Relaxed crystal structures

GdIn3O6 (P-3m1), relaxed in r2SCAN:
{"group": "P-3m1", "cell": {"a": 3.551, "c": 12.875}, "sites": [["Gd", "1a", 0, 0, 0], ["In", "1b", 0, 0, 0.5], ["In", "2d", "1/3", "2/3", 0.2548], ["O", "2d", "1/3", "2/3", 0.0853], ["O", "2d", "1/3", "2/3", 0.424], ["O", "2d", "1/3", "2/3", 0.7446]]}

GdIn3O6 (R3), relaxed in r2SCAN:
{"group": "R3", "cell": {"a": 5.6, "c": 14.744}, "sites": [["Gd", "3a", 0, 0, 0.36], ["In", "3a", 0, 0, 0.1417], ["In", "3a", 0, 0, 0.638], ["In", "3a", 0, 0, 0.8512], ["O", "9b", 0.2999, -0.0049, 0.2427], ["O", "9b", 0.6997, -0.0248, 0.7452]]}

GdIn3O6 (Ibca), relaxed in r2SCAN:
{"group": "Ibca", "cell": {"a": 10.389, "b": 10.335, "c": 10.267}, "sites": [["In", "8b", 0.25, 0.25, 0.25], ["Gd", "8c", 0.4681, 0, 0.25], ["In", "8d", 0.25, 0.464, 0], ["In", "8e", 0, 0.25, 0.4683], ["O", "16f", 0.388, 0.159, 0.3829], ["O", "16f", 0.3749, 0.3854, 0.1521], ["O", "16f", 0.1533, 0.3808, 0.3972]]}

GdIn3O6 (Pca21), relaxed in r2SCAN:
{"group": "Pca2_1", "cell": {"a": 5.836, "b": 5.561, "c": 16.107}, "sites": [["Gd", "4a", 0.22, 0.7645, 0.732], ["In", "4a", 0.3291, 0.7543, 0.9738], ["In", "4a", 0.2676, 0.2524, 0.8675], ["In", "4a", 0.2289, 0.2525, 0.1125], ["O", "4a", 0.5631, 0.4463, 0.9149], ["O", "4a", 0.876, 0.403, 0.0924], ["O", "4a", 0.926, 0.0924, 0.8444], ["O", "4a", 0.5046, 0.0459, 0.1594], ["O", "4a", 0.6856, 0.8959, -0.0089], ["O", "4a", 0.8388, 0.6226, 0.7446]]}

GdIn3O6 (Pcca), relaxed in r2SCAN:
{"group": "Pcca", "cell": {"a": 10.301, "b": 10.338, "c": 10.337}, "sites": [["Gd", "4d", 0.25, 0, 0.4739], ["Gd", "4c", 0, 0.9661, 0.25], ["In", "4e", 0.25, 0.5, 0.0388], ["In", "4c", 0, 0.4659, 0.25], ["In", "8f", 0.4658, 0.2593, 0.0018], ["In", "8f", 0.2494, 0.2582, 0.2574], ["O", "8f", 0.383, 0.1616, 0.3974], ["O", "8f", 0.1536, 0.3957, 0.3863], ["O", "8f", 0.3889, 0.3849, 0.1573], ["O", "8f", 0.8828, 0.6512, 0.8853], ["O", "8f", 0.6595, 0.878, 0.8722], ["O", "8f", 0.8926, 0.8717, 0.6477]]}

GdIn3O6 (P21/c), relaxed in r2SCAN:
{"group": "P2_1/n", "cell": {"a": 10.235, "b": 11.349, "c": 9.589, "beta": 108.64}, "sites": [["Gd", "4e", 0.7556, 0.6531, 0.3178], ["Gd", "4e", 0.7552, 0.6525, 0.6853], ["In", "4e", 0.4207, 0.1074, 0.2254], ["In", "4e", 0.4029, 0.0973, 0.5508], ["In", "4e", 0.4156, 0.1075, 0.8895], ["In", "4e", 0.4318, 0.6089, 0.2303], ["In", "4e", 0.4219, 0.6234, 0.5565], ["In", "4e", 0.4524, 0.6165, 0.9014], ["O", "4e", 0.2065, 0.1706, 0.1595], ["O", "4e", 0.2006, 0.1819, 0.4835], ["O", "4e", 0.2049, 0.1721, 0.8087], ["O", "4e", 0.1166, 0.4743, 0.1316], ["O", "4e", 0.1286, 0.4692, 0.4583], ["O", "4e", 0.1261, 0.4769, 0.783], ["O", "4e", 0.5333, 0.7798, 0.2641], ["O", "4e", 0.5536, 0.7755, 0.597], ["O", "4e", 0.501, 0.7957, 0.9155], ["O", "4e", 0.4149, 0.4229, 0.2331], ["O", "4e", 0.4042, 0.4285, 0.5502], ["O", "4e", 0.4183, 0.4301, 0.8794]]}

GdIn3O6 (Pc), relaxed in r2SCAN:
{"group": "Pc", "cell": {"a": 32.242, "b": 5.564, "c": 5.827, "beta": 87.93}, "sites": [["Gd", "2a", 0.0598, 0.7648, 0.209], ["Gd", "2a", 0.1865, 0.2604, 0.7896], ["Gd", "2a", 0.3136, 0.7618, 0.1597], ["Gd", "2a", 0.4401, 0.2596, 0.7403], ["In", "2a", -0.0006, 0.7486, 0.7722], ["In", "2a", 0.126, 0.2521, 0.2375], ["In", "2a", 0.2532, 0.7503, 0.7355], ["In", "2a", 0.3802, 0.2515, 0.1885], ["In", "2a", 0.5085, 0.7516, 0.68], ["In", "2a", 0.5609, 0.2554, 0.609], ["In", "2a", 0.6319, 0.2481, 0.1955], ["In", "2a", 0.684, 0.7498, 0.1368], ["In", "2a", 0.7547, 0.7499, 0.7218], ["In", "2a", 0.807, 0.2508, 0.6628], ["In", "2a", 0.8776, 0.2487, 0.2475], ["In", "2a", 0.9305, 0.7486, 0.1881], ["O", "2a", 0.99, 0.5974, 0.1276], ["O", "2a", 0.0234, 0.9542, 0.4919], ["O", "2a", 0.0651, 0.6223, 0.8255], ["O", "2a", 0.1167, 0.0869, 0.9038], ["O", "2a", 0.1491, 0.4498, 0.5254], ["O", "2a", 0.1925, 0.1247, 0.1703], ["O", "2a", 0.2434, 0.5896, 0.0749], ["O", "2a", 0.2763, 0.9499, 0.4388], ["O", "2a", 0.3194, 0.6236, 0.7768], ["O", "2a", 0.3704, 0.0872, 0.8545], ["O", "2a", 0.4028, 0.4498, 0.4766], ["O", "2a", 0.4471, 0.1253, 0.1201], ["O", "2a", 0.4966, 0.5938, 0.0254], ["O", "2a", 0.5318, 0.9469, 0.3808], ["O", "2a", 0.5706, 0.395, 0.2492], ["O", "2a", 0.6199, 0.1003, 0.556], ["O", "2a", 0.6564, 0.4538, 0.9142], ["O", "2a", 0.6932, 0.8992, 0.776], ["O", "2a", 0.7432, 0.5991, 0.0815], ["O", "2a", 0.7792, 0.9537, 0.4398], ["O", "2a", 0.8162, 0.3981, 0.3011], ["O", "2a", 0.8662, 0.1006, 0.6082], ["O", "2a", 0.9026, 0.4535, 0.9659], ["O", "2a", 0.9387, 0.9001, 0.8283]]}

GdIn3O6 (P212121), relaxed in r2SCAN:
{"group": "P2_12_12_1", "cell": {"a": 9.684, "b": 9.587, "c": 11.348}, "sites": [["Gd", "4a", 0.7594, 0.3987, 0.9063], ["Gd", "4a", 0.7528, 0.7686, 0.9014], ["In", "4a", 0.4139, 0.0833, 0.3586], ["In", "4a", 0.411, 0.4179, 0.3473], ["In", "4a", 0.4157, 0.7506, 0.3564], ["In", "4a", 0.4571, 0.0806, 0.8641], ["In", "4a", 0.422, 0.416, 0.876], ["In", "4a", 0.4279, 0.752, 0.8575], ["O", "4a", 0.2043, 0.0862, 0.4331], ["O", "4a", 0.2064, 0.4089, 0.4244], ["O", "4a", 0.202, 0.762, 0.4181], ["O", "4a", 0.1269, 0.0863, 0.7187], ["O", "4a", 0.122, 0.4085, 0.7229], ["O", "4a", 0.1247, 0.7569, 0.7284], ["O", "4a", 0.5043, 0.0822, 0.0451], ["O", "4a", 0.5516, 0.4164, 0.0267], ["O", "4a", 0.5324, 0.7537, 0.0283], ["O", "4a", 0.4123, 0.084, 0.6757], ["O", "4a", 0.4117, 0.4073, 0.6833], ["O", "4a", 0.413, 0.7595, 0.6721]]}

GdIn3O6 (I212121), relaxed in r2SCAN:
{"group": "I2_12_12_1", "cell": {"a": 10.31, "b": 10.347, "c": 10.326}, "sites": [["Gd", "4b", 0.25, 0.472, 0], ["Gd", "4c", 0, 0.25, 0.9652], ["In", "4b", 0.25, 0.9649, 0], ["In", "4c", 0, 0.25, 0.4674], ["In", "4a", 0.463, 0, 0.25], ["In", "4a", 0.9699, 0, 0.25], ["In", "8d", 0.2469, 0.2473, 0.2538], ["O", "8d", 0.3899, 0.1536, 0.3825], ["O", "8d", 0.3813, 0.3909, 0.1614], ["O", "8d", 0.1491, 0.3727, 0.3895], ["O", "8d", 0.6082, 0.849, 0.6263], ["O", "8d", 0.6182, 0.6062, 0.8488], ["O", "8d", 0.8385, 0.6154, 0.6149]]}

GdIn3O6 (C2), relaxed in r2SCAN:
{"group": "C2", "cell": {"a": 14.628, "b": 10.292, "c": 14.626, "beta": 89.95}, "sites": [["Gd", "2a", 0, 0.466, 0], ["Gd", "2a", 0, 0.9721, 0], ["Gd", "4c", 0.2663, 0.0022, 0.9823], ["Gd", "4c", 0.3595, 0.2499, 0.1161], ["Gd", "4c", 0.8907, 0.2521, 0.1485], ["In", "2b", 0, 0.9654, 0.5], ["In", "2b", 0, 0.4627, 0.5], ["In", "4c", 0.2673, 0.4974, 0.483], ["In", "4c", 0.1261, 0.2515, 0.1354], ["In", "4c", 0.624, 0.2531, 0.1306], ["In", "4c", 0.3575, 0.7501, 0.6043], ["In", "4c", 0.8918, 0.7485, 0.639], ["In", "4c", 0.1241, 0.7474, 0.6194], ["In", "4c", 0.6249, 0.7463, 0.6212], ["In", "4c", 0.7468, 0.0333, 0.2569], ["In", "4c", 0.7497, 0.5326, 0.2595], ["In", "4c", 0.0193, 0.0002, 0.2414], ["In", "4c", 0.4843, -0.0001, 0.2751], ["O", "4c", 0.2409, 0.3828, 0.1557], ["O", "4c", 0.0055, 0.6164, 0.5983], ["O", "4c", 0.3969, 0.1256, 0.9919], ["O", "4c", 0.8513, 0.8826, 0.7508], ["O", "4c", 0.1209, 0.1536, 0.2686], ["O", "4c", 0.1292, 0.8458, 0.4885], ["O", "4c", 0.5068, 0.3498, 0.8604], ["O", "4c", 0.7455, 0.656, 0.8696], ["O", "4c", 0.0133, 0.3974, 0.1498], ["O", "4c", 0.2394, 0.6117, 0.6015], ["O", "4c", 0.3949, 0.1122, 0.7556], ["O", "4c", 0.8595, 0.8876, 0.9881], ["O", "4c", 0.2423, 0.88, 0.6437], ["O", "4c", 0.0118, 0.1231, 0.1114], ["O", "4c", 0.3974, 0.6149, 0.493], ["O", "4c", 0.8531, 0.3841, 0.268], ["O", "4c", 0.1201, 0.6484, 0.7494], ["O", "4c", 0.1317, 0.3367, 0.9945], ["O", "4c", 0.5111, 0.8424, 0.3745], ["O", "4c", 0.7386, 0.1532, 0.3817], ["O", "4c", 0.0102, 0.8859, 0.6393], ["O", "4c", 0.2365, 0.1044, 0.1178], ["O", "4c", 0.3921, 0.6009, 0.2682], ["O", "4c", 0.8563, 0.3883, 0.489]]}

LuIn3O6 (C2), no spin, relaxed in r2SCAN:
{"group": "C2", "cell": {"a": 14.45, "b": 10.206, "c": 14.449, "beta": 89.97}, "sites": [["Lu", "2a", 0, 0.466, 0], ["Lu", "2a", 0, 0.9662, 0], ["Lu", "4c", 0.2672, -0.0006, 0.9829], ["Lu", "4c", 0.3582, 0.2492, 0.1107], ["Lu", "4c", 0.8917, 0.2494, 0.1436], ["In", "2b", 0, 0.9636, 0.5], ["In", "2b", 0, 0.4629, 0.5], ["In", "4c", 0.2671, 0.4969, 0.483], ["In", "4c", 0.1254, 0.2492, 0.129], ["In", "4c", 0.6247, 0.2502, 0.1266], ["In", "4c", 0.3579, 0.748, 0.6065], ["In", "4c", 0.8917, 0.7476, 0.641], ["In", "4c", 0.1245, 0.7467, 0.623], ["In", "4c", 0.6249, 0.7464, 0.624], ["In", "4c", 0.7489, 0.0315, 0.2524], ["In", "4c", 0.7501, 0.5318, 0.2533], ["In", "4c", 0.0178, -0.0019, 0.2362], ["In", "4c", 0.4837, -0.0015, 0.2696], ["O", "4c", 0.2434, 0.3802, 0.1502], ["O", "4c", 0.0061, 0.6153, 0.6011], ["O", "4c", 0.3972, 0.1206, 0.9945], ["O", "4c", 0.8517, 0.8806, 0.7551], ["O", "4c", 0.1205, 0.1525, 0.2638], ["O", "4c", 0.1292, 0.8434, 0.4888], ["O", "4c", 0.5099, 0.3454, 0.8664], ["O", "4c", 0.7411, 0.6532, 0.8773], ["O", "4c", 0.0117, 0.3929, 0.1441], ["O", "4c", 0.239, 0.6084, 0.6048], ["O", "4c", 0.3935, 0.1092, 0.7598], ["O", "4c", 0.8587, 0.8899, 0.9893], ["O", "4c", 0.2428, 0.8791, 0.646], ["O", "4c", 0.0078, 0.1198, 0.1049], ["O", "4c", 0.3975, 0.6148, 0.4927], ["O", "4c", 0.8532, 0.3802, 0.2596], ["O", "4c", 0.1203, 0.6505, 0.7571], ["O", "4c", 0.1309, 0.3429, 0.9906], ["O", "4c", 0.5111, 0.8425, 0.3719], ["O", "4c", 0.7389, 0.1521, 0.3799], ["O", "4c", 0.0107, 0.8864, 0.6418], ["O", "4c", 0.2374, 0.1061, 0.1105], ["O", "4c", 0.3925, 0.6041, 0.2632], ["O", "4c", 0.8566, 0.3874, 0.4885]]}

LuIn3O6 (P21/c), no spin, relaxed in r2SCAN:
{"group": "P2_1/n", "cell": {"a": 10.172, "b": 11.169, "c": 9.538, "beta": 109.07}, "sites": [["Lu", "4e", 0.7616, 0.6591, 0.9911], ["Lu", "4e", 0.7455, 0.6495, 0.3459], ["In", "4e", 0.4025, 0.0918, 0.2138], ["In", "4e", 0.4174, 0.1062, 0.5562], ["In", "4e", 0.4124, 0.1096, 0.8878], ["In", "4e", 0.4127, 0.6269, 0.2227], ["In", "4e", 0.4685, 0.6166, 0.5791], ["In", "4e", 0.4331, 0.6113, 0.894], ["O", "4e", 0.1999, 0.1728, 0.1319], ["O", "4e", 0.2051, 0.1815, 0.4968], ["O", "4e", 0.2022, 0.1918, 0.8126], ["O", "4e", 0.1288, 0.4734, 0.1173], ["O", "4e", 0.1243, 0.4666, 0.4732], ["O", "4e", 0.1246, 0.469, 0.787], ["O", "4e", 0.5519, 0.7733, 0.2689], ["O", "4e", 0.5054, 0.7982, 0.5901], ["O", "4e", 0.5508, 0.7767, 0.9278], ["O", "4e", 0.4049, 0.4345, 0.1976], ["O", "4e", 0.4185, 0.4312, 0.5727], ["O", "4e", 0.3979, 0.4216, 0.8845]]}

GdIn3O6 (P21/c), relaxed in r2SCAN:
{"group": "P2_1/n", "cell": {"a": 11.347, "b": 9.7, "c": 9.587, "beta": 89.86}, "sites": [["Gd", "4e", 0.6549, 0.754, 0.4011], ["Gd", "4e", 0.6502, 0.7561, 0.7701], ["In", "4e", 0.1076, 0.4189, 0.0825], ["In", "4e", 0.0974, 0.4023, 0.4169], ["In", "4e", 0.1074, 0.4185, 0.7477], ["In", "4e", 0.6168, 0.4534, 0.0824], ["In", "4e", 0.6235, 0.4214, 0.4169], ["In", "4e", 0.6085, 0.4308, 0.746], ["O", "4e", 0.1749, 0.2083, 0.0894], ["O", "4e", 0.1823, 0.2004, 0.4117], ["O", "4e", 0.1677, 0.204, 0.7388], ["O", "4e", 0.4727, 0.1156, 0.0924], ["O", "4e", 0.4694, 0.1298, 0.4132], ["O", "4e", 0.4785, 0.1266, 0.7402], ["O", "4e", 0.796, 0.5013, 0.0854], ["O", "4e", 0.7764, 0.5523, 0.4214], ["O", "4e", 0.779, 0.5329, 0.747], ["O", "4e", 0.4302, 0.4162, 0.0923], ["O", "4e", 0.4282, 0.4052, 0.4169], ["O", "4e", 0.4229, 0.4165, 0.7384]]}

GdIn3O6 (P2/c), relaxed in r2SCAN:
{"group": "P2/c", "cell": {"a": 10.346, "b": 10.34, "c": 10.301, "beta": 90.59}, "sites": [["Gd", "2a", 0, 0, 0], ["Gd", "2e", 0, 0.228, 0.25], ["Gd", "4g", 0.2239, 0.2541, 0.9933], ["In", "2b", 0.5, 0.5, 0], ["In", "2c", 0, 0.5, 0], ["In", "2d", 0.5, 0, 0], ["In", "2e", 0, 0.7162, 0.25], ["In", "2f", 0.5, 0.2896, 0.25], ["In", "2f", 0.5, 0.7894, 0.25], ["In", "4g", 0.2521, 0.4924, 0.7139], ["In", "4g", 0.2557, 0.0054, 0.2797], ["In", "4g", 0.2869, 0.2506, 0.4984], ["O", "4g", 0.102, 0.3805, 0.1371], ["O", "4g", 0.1031, 0.1297, 0.8466], ["O", "4g", 0.1322, 0.3543, 0.5918], ["O", "4g", 0.133, 0.4092, 0.8611], ["O", "4g", 0.1391, 0.1418, 0.4016], ["O", "4g", 0.1472, 0.1033, 0.1301], ["O", "4g", 0.3569, 0.4093, 0.3675], ["O", "4g", 0.3586, 0.0926, 0.6294], ["O", "4g", 0.3761, 0.1328, 0.8987], ["O", "4g", 0.3764, 0.3683, 0.0987], ["O", "4g", 0.4056, 0.3629, 0.6393], ["O", "4g", 0.4077, 0.1376, 0.36]]}
